Relaxed point defects in TiSi2 (Fddd)

Each is one defect in a periodic cell, named by the atoms that it adds and removes. Nearby atoms may have rearranged, and its site needn't be the most stable one. Unless it was free, the lattice is the bulk crystal's, which may come from another functional.

Mg in place of one Si atom (MgSi31Ti16), relaxed in r2SCAN:
48
Lattice="-4.7774 8.2286 0 -4.7774 -8.2286 0 4.7774 0 8.5234" pbc="T T T"
Si -6.604 2.397 1.042
Ti -4.18 -7.29 1.065
Mg -4.18 -4.442 1.065
Ti -6.624 -3.055 1.051
Ti -1.737 -3.055 1.08
Si -4.18 -1.696 1.065
Si -6.563 -0.309 1.062
Si -1.797 -0.309 1.068
Ti -4.18 1.036 1.065
Si -1.756 2.397 1.089
Si -4.18 3.79 1.065
Si -4.18 6.462 1.065
Si -3.014 -6.442 3.168
Si -5.346 -2.443 3.159
Si -0.595 -2.378 3.21
Ti -2.989 -1.028 3.198
Si -5.379 0.315 3.193
Si -0.604 0.303 3.205
Si -2.987 1.74 3.189
Ti -5.378 3.077 3.187
Si -2.99 4.421 3.197
Ti -2.983 7.2 3.19
Si -2.954 -3.781 3.252
Ti -0.631 3.052 3.284
Ti -1.792 -7.192 5.327
Si -1.792 -4.432 5.327
Ti -4.185 -3.072 5.337
Ti 0.602 -3.072 5.318
Si -1.792 -1.73 5.327
Si -4.19 -0.313 5.321
Si 0.607 -0.313 5.333
Ti -1.792 1.047 5.327
Si -4.192 2.383 5.303
Si -1.792 3.827 5.327
Si -1.792 6.489 5.327
Si 0.609 2.383 5.351
Si -0.629 -3.781 7.403
Si -2.989 -2.378 7.445
Si -2.979 0.303 7.449
Ti -2.952 3.052 7.37
Si -0.569 -6.442 7.486
Si 1.763 -2.443 7.495
Ti -0.594 -1.028 7.456
Si 1.796 0.315 7.461
Si -0.596 1.74 7.466
Ti 1.795 3.077 7.467
Si -0.593 4.421 7.457
Ti -0.6 7.2 7.464
